Relaxed surfaces of Ga3Ni2Li (P4/mmm)

Miller indices refer to the conventional cell with roughly a = 2.9 Å, c = 8.9 Å. A slab's termination, or an adsorbate's site, needn't be the most stable one. Unless it was free, the lattice is the bulk crystal's, which may come from another functional.

A (001) slab (12 Ga, 4 Li and 8 Ni atoms), relaxed in r2SCAN:
24
Lattice="2.9897 0 0 0 5.9795 0 0 0 30.7883" pbc="T T F"
Li 1.495 4.485 6.808
Ga 0 0.072 8.34
Ga 0 2.918 8.34
Ni 1.495 1.495 9.86
Ni 1.495 4.485 9.881
Ga 0 2.998 11.154
Ga 0 5.971 11.154
Ni 1.495 1.495 12.587
Ni 1.495 4.485 12.617
Ga 0 0.006 13.909
Ga 0 2.984 13.909
Li 1.495 1.495 15.398
Li 1.495 4.485 15.39
Ga 0 2.996 16.88
Ga 0 5.974 16.88
Ni 1.495 1.495 18.172
Ni 1.495 4.485 18.201
Ga 0 0.008 19.634
Ga 0 2.982 19.634
Ni 1.495 1.495 20.907
Ni 1.495 4.485 20.928
Ga 0 3.062 22.449
Ga 0 5.908 22.449
Li 1.495 1.495 23.98

A (001) slab (24 Ga, 8 Li and 16 Ni atoms), relaxed in r2SCAN with the first 16 atoms held:
48
Lattice="4.2281 0 0 0 8.4563 0 0 0 29.3137" pbc="T T F"
Ni 2.114 0 12.598
Ni 0 2.114 12.598
Ni 2.114 4.228 12.598
Ni 0 6.342 12.598
Ga 0 0 13.92
Ga 2.114 2.114 13.92
Ga 0 4.228 13.92
Ga 2.114 6.342 13.92
Li 2.114 0 15.394
Li 0 2.114 15.394
Li 2.114 4.228 15.394
Li 0 6.342 15.394
Ga 0 0 16.869
Ga 2.114 2.114 16.869
Ga 0 4.228 16.869
Ga 2.114 6.342 16.869
Li 2.117 0.001 6.826
Li 0.002 2.113 6.826
Li 2.112 4.229 6.826
Li 4.226 6.341 6.826
Ga 2.119 2.117 8.416
Ga 4.223 4.225 8.416
Ga 2.109 6.346 8.416
Ga 0.005 8.453 8.416
Ni 2.122 0.005 9.869
Ni 0.008 2.109 9.869
Ni 2.106 4.233 9.869
Ni 4.22 6.337 9.869
Ga 2.118 2.116 11.177
Ga 4.224 4.226 11.177
Ga 2.11 6.344 11.177
Ga 0.004 8.454 11.177
Ni 2.174 0.028 18.183
Ni 0.06 2.086 18.183
Ni 2.054 4.256 18.183
Ni 4.168 6.314 18.183
Ga 2.276 2.172 19.599
Ga 4.066 4.17 19.599
Ga 1.952 6.4 19.599
Ga 0.162 8.398 19.599
Ni 2.497 0.157 21.027
Ni 0.383 1.958 21.027
Ni 1.731 4.385 21.027
Ni 3.845 6.186 21.027
Ga 2.397 2.206 22.318
Ga 3.945 4.136 22.318
Ga 1.831 6.435 22.318
Ga 0.283 8.364 22.318
